Relaxed structures: Fm-3m CoSi2(110) on Ia-3 Dy2O3(110)

4 cells of CoSi2(110) on 1 of Dy2O3(110), with [1-11] along [1-1-1]; the film is strained by −0.4% and −0.4% in the plane and +0.4% along its normal. The learned potential PET-MAD placed the film on the substrate, for up to three pairs of terminations. DFT then relaxed up to 6 Å on each side of the interface, with the rest of the substrate held and the rest of the film rigid, and the same atoms of each slab alone.

The interface (28 Co, 40 Dy, 60 O and 56 Si atoms), relaxed in r2SCAN+rVV10:
184
Lattice="9.1537 0 0 -3.0512 8.6302 0 0 0 44.8" pbc="T T F"
O 0.855 4.252 7.193
O 3.824 2.335 7.255
Dy 4.31 0.214 7.38
O 6.643 5.915 7.411
O 2.444 6.97 7.451
Dy 1.538 2.22 7.56
Dy 4.603 6.518 7.589
Dy -1.241 4.162 7.737
O 2.265 0.017 7.802
O -0.663 1.954 7.763
Dy 1.72 5.336 8.905
O 5.244 7.819 9.142
O 5.243 0.812 9.204
O 4.033 5.219 9.182
Dy -1.712 7.254 9.218
Dy 4.401 2.991 9.294
O 6.592 3.377 9.439
O -0.466 5.39 9.44
Dy 7.465 1.255 9.544
O 2.08 3.1 9.479
O 2.052 6.427 10.93
O -0.734 8.53 10.855
Dy 4.372 6.618 10.974
O -0.462 2.306 11.119
Dy 4.572 0 11.206
Dy -1.512 4.323 11.194
O 6.577 6.33 11.258
Dy 1.731 2.022 11.422
O 4.048 2.21 11.422
O 6.841 0.073 11.517
Dy -1.329 7.412 12.819
O 6.577 3.229 12.895
O 4.048 5.572 12.905
O -0.475 5.248 12.983
Dy 7.825 1.357 13.06
O 2.054 3.459 13.136
Dy 1.722 5.672 13.06
O 0.852 0.805 13.225
O 0.852 7.831 13.214
Dy 4.38 3.375 13.3
O 3.904 8.624 14.608
Dy 7.432 4.454 14.687
O -2.324 6.708 14.697
O 3.779 1.839 14.84
Dy 1.526 2.158 14.928
Dy 4.577 6.473 14.928
O -0.727 2.476 15.017
O 5.25 4.321 15.248
O 2.324 6.237 15.159
Dy 1.722 8.491 15.169
Dy 7.825 0.94 16.556
O 2.199 3.51 16.632
O -0.852 5.114 16.642
O 0.997 0.856 16.72
Dy 4.38 2.958 16.797
Dy -1.722 7.273 16.797
O 0.475 7.698 16.873
O 5.628 1.086 16.962
Dy 1.329 5.533 17.037
O 5.106 7.374 16.951
O 5.375 4.233 18.345
O 8.157 2.112 18.434
Dy 1.329 2.297 18.424
O 2.577 6.612 18.577
Dy 4.577 0 18.665
Dy -1.526 4.315 18.665
O 3.526 2.018 18.754
Dy 4.774 6.334 18.906
O -2.054 6.518 18.896
O 0.727 4.397 18.985
Dy 4.776 3.117 20.277
O 0.466 7.527 20.341
O 5.624 0.967 20.408
O 0.987 1.313 20.435
Dy 1.731 5.672 20.521
Dy 7.815 1.381 20.568
O 5.111 7.776 20.564
O 6.961 3.562 20.727
O 3.909 5.132 20.68
Dy -1.733 7.718 20.77
Dy 4.4 0.158 22.097
O 3.702 2.475 22.15
O 0.879 4.411 22.206
O 6.9 6.176 22.329
Dy 4.629 6.489 22.384
O 2.386 6.823 22.439
Dy 1.489 2.188 22.458
O -0.729 2.082 22.626
O 2.241 0.069 22.7
Dy -1.306 4.223 22.708
O 5.447 8.105 23.5
O 5.503 1.028 23.683
Dy 1.778 5.472 24.026
Dy 4.396 2.83 24.204
Dy -1.769 7.465 24.21
O 4.065 5.195 24.345
Dy 7.49 1.118 24.396
O 6.547 3.4 24.442
O 2.131 3.289 24.509
O -0.411 5.579 24.471
Si 4.111 5.578 26.07
Si 2.101 3.058 26.241
Si 6.845 3.559 26.156
Si -0.696 5.273 26.169
Si 0.83 7.579 26.318
Si 0.706 1.018 26.366
Co 2.964 0.973 26.357
Co -0.137 3.085 26.428
Co 3.046 7.566 26.382
Si 5.164 0.961 26.522
Co 6.297 5.701 26.541
Si 5.309 7.672 26.479
Co 3.045 4.404 27.857
Co 6.109 2.286 28.015
Si 3.766 2.244 28.119
Si 0.739 4.356 28.097
Si 5.314 4.416 28.125
Co -0.143 6.478 28.054
Si 6.829 0.067 28.23
Si 2.182 6.517 28.176
Si 2.212 0.065 28.256
Si 8.353 2.211 28.309
Co 9.094 0.113 28.366
Si 6.794 6.651 28.407
Co 3.052 1.196 30.039
Si 5.322 1.198 30.02
Si 6.812 3.318 30.034
Si 2.284 3.363 29.974
Si 3.723 5.442 29.976
Si 0.667 7.607 30.017
Co 2.939 7.615 30.045
Si 0.759 1.211 30.135
Co -0.008 3.363 30.058
Si -0.818 5.476 30.063
Co 6.005 5.45 30.087
Si 5.23 7.619 30.144
Si 2.238 0.097 31.948
Si 6.808 0.086 31.948
Co 9.1 0.092 31.948
Si 3.756 2.243 31.948
Co 6.049 2.249 31.948
Si 8.34 2.255 31.948
Si 0.705 4.401 31.948
Co 2.998 4.407 31.948
Si 5.289 4.412 31.948
Co -0.054 6.565 31.948
Si 2.238 6.57 31.948
Si 6.808 6.558 31.948
Si 0.708 1.169 33.804
Co 2.997 1.171 33.842
Si 5.287 1.174 33.804
Co -0.055 3.329 33.842
Si 2.236 3.332 33.804
Si 6.81 3.327 33.804
Si -0.815 5.489 33.804
Si 3.759 5.484 33.804
Co 6.048 5.487 33.842
Si 0.708 7.642 33.804
Co 2.997 7.644 33.842
Si 5.288 7.647 33.804
Si 2.24 0.106 35.721
Si 6.801 0.083 35.722
Co 9.096 0.094 35.675
Si 3.749 2.241 35.722
Co 6.045 2.251 35.675
Si 8.343 2.264 35.721
Si 0.698 4.398 35.722
Co 2.993 4.409 35.675
Si 5.292 4.421 35.721
Co -0.058 6.566 35.675
Si 2.24 6.579 35.721
Si 6.801 6.556 35.722
Si 0.719 1.193 37.51
Si 5.265 1.155 37.509
Si 2.214 3.312 37.509
Si 6.821 3.351 37.51
Si -0.837 5.47 37.509
Si 3.77 5.508 37.51
Si 5.265 7.628 37.509
Si 0.719 7.666 37.51
Co 2.991 1.175 37.576
Co -0.06 3.332 37.576
Co 6.043 5.49 37.576
Co 2.991 7.647 37.576

The strained slab of Fm-3m CoSi2(110) alone (28 Co and 56 Si atoms), relaxed in r2SCAN+rVV10:
84
Lattice="9.1537 0 0 -3.0512 8.6302 0 0 0 25.6" pbc="T T F"
Co 2.893 1.199 7.112
Co -0.157 3.358 7.112
Co 5.947 5.518 7.112
Co 2.895 7.674 7.112
Si 0.607 1.204 7.2
Si 5.174 1.191 7.206
Si 2.124 3.346 7.207
Si 6.715 3.37 7.206
Si -0.921 5.512 7.202
Si 3.667 5.528 7.207
Si 0.61 7.677 7.202
Si 5.18 7.672 7.201
Si 2.143 0.138 8.998
Si 6.698 0.105 8.998
Co 8.997 0.122 9.044
Si 3.646 2.263 8.998
Co 5.946 2.28 9.038
Si 8.247 2.295 8.998
Si 0.594 4.422 8.998
Co 2.895 4.437 9.037
Si 5.195 4.454 8.998
Co -0.156 6.595 9.043
Si 2.143 6.612 8.998
Si 6.698 6.579 8.998
Si 0.603 1.194 10.911
Co 2.896 1.201 10.899
Si 5.19 1.208 10.91
Co -0.156 3.358 10.899
Si 2.138 3.366 10.91
Si 6.705 3.35 10.91
Si -0.914 5.523 10.911
Si 3.653 5.508 10.91
Co 5.946 5.515 10.899
Si 0.602 7.667 10.911
Co 2.895 7.673 10.899
Si 5.189 7.68 10.912
Si 2.136 0.127 12.799
Si 6.706 0.116 12.799
Co 8.999 0.122 12.799
Si 3.655 2.273 12.799
Co 5.947 2.28 12.799
Si 8.239 2.285 12.799
Si 0.604 4.431 12.799
Co 2.896 4.437 12.799
Si 5.188 4.442 12.799
Co -0.155 6.595 12.799
Si 2.136 6.6 12.799
Si 6.706 6.588 12.799
Si 0.606 1.199 14.656
Co 2.895 1.202 14.694
Si 5.186 1.204 14.656
Co -0.156 3.359 14.694
Si 2.135 3.362 14.656
Si 6.709 3.357 14.656
Si -0.916 5.519 14.656
Si 3.658 5.514 14.656
Co 5.946 5.517 14.694
Si 0.606 7.672 14.656
Co 2.895 7.674 14.694
Si 5.186 7.677 14.656
Co 8.994 0.124 16.527
Co 5.943 2.281 16.527
Co 2.892 4.439 16.527
Co -0.159 6.596 16.527
Si 2.139 0.137 16.572
Si 6.699 0.113 16.573
Si 3.648 2.271 16.573
Si 8.241 2.294 16.572
Si 0.597 4.428 16.573
Si 5.19 4.452 16.572
Si 2.139 6.609 16.572
Si 6.699 6.586 16.573
Si 0.617 1.224 18.362
Co 2.89 1.205 18.427
Si 5.164 1.185 18.36
Si 2.113 3.343 18.36
Co -0.161 3.362 18.427
Si 6.719 3.381 18.362
Si -0.939 5.5 18.36
Si 3.668 5.539 18.362
Co 5.941 5.52 18.427
Si 0.617 7.696 18.362
Co 2.89 7.677 18.427
Si 5.164 7.658 18.36

The interface (28 Co, 40 Dy, 60 O and 56 Si atoms), relaxed in r2SCAN+rVV10:
184
Lattice="9.1537 0 0 -3.0512 8.6302 0 0 0 44.8" pbc="T T F"
O 5.145 0.819 7.287
Dy 1.732 5.115 7.331
O 5.414 7.994 7.298
O 3.921 5.131 7.37
Dy 4.372 2.923 7.532
O -0.434 5.513 7.496
Dy -1.75 7.255 7.549
O 2.042 3.065 7.62
Dy 7.298 1.181 7.709
O 6.482 3.267 7.684
Dy 4.388 6.594 8.913
O -0.758 8.537 8.918
O 2.034 6.392 9.044
O -0.49 2.267 9.202
Dy -1.495 4.277 9.168
Dy 1.499 8.612 9.234
O 6.594 6.322 9.321
Dy 1.683 2.012 9.52
O 6.784 0.093 9.569
O 4.015 2.174 9.559
Dy -1.329 7.393 10.934
O 6.587 3.245 10.983
O 4.064 5.603 10.96
Dy 7.806 1.363 11.146
O -0.474 5.253 11.066
O 2.048 3.466 11.231
Dy 1.725 5.671 11.162
O 0.847 0.788 11.321
O 0.833 7.826 11.305
Dy 4.392 3.39 11.384
O 3.904 8.624 12.696
Dy 7.432 4.454 12.775
O -2.324 6.708 12.785
O 3.779 1.839 12.928
Dy 1.526 2.158 13.016
Dy 4.577 6.473 13.016
O -0.727 2.476 13.105
O 2.324 6.237 13.247
O 5.25 4.321 13.336
Dy 1.722 8.491 13.257
Dy 7.825 0.94 14.644
O 2.199 3.51 14.72
O -0.852 5.114 14.73
O 0.997 0.856 14.808
Dy 4.38 2.958 14.885
Dy -1.722 7.273 14.885
O 5.628 1.086 15.05
O 5.106 7.374 15.039
O 0.475 7.698 14.961
Dy 1.329 5.533 15.125
O 5.375 4.233 16.433
O 8.157 2.112 16.522
Dy 1.329 2.297 16.512
O 2.577 6.612 16.665
Dy 4.577 0 16.753
O 3.526 2.018 16.842
Dy -1.526 4.315 16.753
Dy 4.774 6.334 16.994
O -2.054 6.518 16.984
O 0.727 4.397 17.073
Dy 4.774 3.097 18.381
O 5.628 0.932 18.545
O 0.997 1.256 18.467
O 0.475 7.545 18.456
Dy 7.825 1.357 18.622
Dy 1.722 5.672 18.622
O 5.106 7.774 18.698
O 6.955 3.516 18.776
O 3.904 5.12 18.787
Dy -1.722 7.691 18.862
Dy 4.371 0.143 20.246
O 0.903 4.305 20.223
O 3.816 2.402 20.297
O 6.835 6.136 20.395
Dy 1.541 2.136 20.533
Dy 4.585 6.458 20.489
O 2.329 6.792 20.618
O 8.415 1.896 20.667
Dy -1.298 4.161 20.731
O -0.858 8.614 20.718
O 5.215 0.796 22.238
Dy 1.763 5.236 22.172
O 4.075 5.209 22.32
Dy -1.686 7.263 22.326
O 5.257 7.772 22.254
Dy 4.422 2.978 22.419
O 6.599 3.407 22.426
Dy 7.446 1.194 22.543
O 2.196 3.107 22.505
O -0.412 5.431 22.518
O 2.421 0.135 23.438
O -0.264 2.408 23.513
Dy 4.491 6.584 24.013
Dy 1.397 8.561 24.113
Dy -1.332 4.198 24.175
O 2.213 6.463 24.245
Dy 1.654 1.954 24.327
O 6.706 6.25 24.268
O 6.759 0.094 24.508
O 4.022 2.068 24.583
Si -2.239 6.638 25.957
Si 2.145 6.29 26.052
Si 7.133 0.242 26.176
Si 5.409 4.4 26.234
Si 4.166 2.342 26.282
Si 0.916 4.222 26.342
Co 0.198 0.095 26.382
Co 6.433 2.411 26.388
Co 3.199 4.362 26.365
Co -0.06 6.282 26.432
Si -0.508 2.204 26.451
Si -0.678 8.406 26.502
Co 3.212 7.51 27.824
Co 3.309 1.093 28.027
Si 5.591 1.077 28.044
Co 6.448 5.429 28
Si 4.106 5.405 28.131
Si 0.962 7.517 28.121
Si 5.536 7.545 28.109
Si 1.002 1.093 28.225
Si 2.517 3.243 28.167
Co 0.266 3.214 28.349
Si 7.152 3.26 28.259
Si -0.473 5.312 28.333
Si 4.011 8.581 29.924
Si 2.541 0.02 30.01
Si 4.038 2.141 29.985
Co 6.311 2.116 30.005
Co 3.352 4.344 30.014
Si 5.624 4.338 29.983
Si -2.042 6.461 29.998
Si 2.566 6.506 29.951
Co -2.837 8.583 30.023
Si -0.55 2.105 30.105
Si 1.066 4.346 30.108
Co 0.278 6.507 30.061
Si 1.008 1.07 31.913
Co 3.301 1.077 31.913
Si 5.592 1.082 31.914
Co 0.25 3.234 31.913
Si 2.541 3.24 31.914
Si 7.111 3.228 31.913
Si -0.51 5.397 31.914
Si 4.059 5.386 31.913
Co 6.352 5.392 31.913
Si 1.008 7.543 31.913
Co 3.301 7.55 31.913
Si 5.592 7.555 31.914
Si 2.539 0.002 33.77
Si -0.512 2.159 33.77
Si 4.062 2.154 33.77
Co 6.351 2.156 33.808
Si 1.011 4.312 33.77
Co 3.3 4.314 33.808
Si 5.59 4.317 33.77
Si -2.04 6.469 33.77
Co 0.249 6.471 33.808
Si 2.539 6.474 33.77
Co -2.803 8.629 33.808
Si 4.062 8.627 33.77
Co 3.297 1.079 35.641
Co 0.245 3.236 35.641
Co 6.348 5.394 35.641
Co 3.296 7.551 35.641
Si 1.001 1.068 35.687
Si 5.595 1.091 35.686
Si 2.544 3.249 35.686
Si 7.104 3.226 35.687
Si -0.508 5.406 35.686
Si 4.052 5.383 35.687
Si 1.001 7.541 35.687
Si 5.595 7.564 35.686
Co 0.243 0.002 37.541
Si 7.124 0.021 37.476
Si -0.534 2.14 37.474
Si 4.073 2.178 37.476
Co 6.346 2.159 37.541
Si 1.022 4.336 37.476
Co 3.294 4.317 37.541
Si 5.568 4.297 37.474
Si -2.03 6.493 37.476
Co 0.243 6.475 37.541
Si 2.517 6.455 37.474
Si -0.534 8.613 37.474
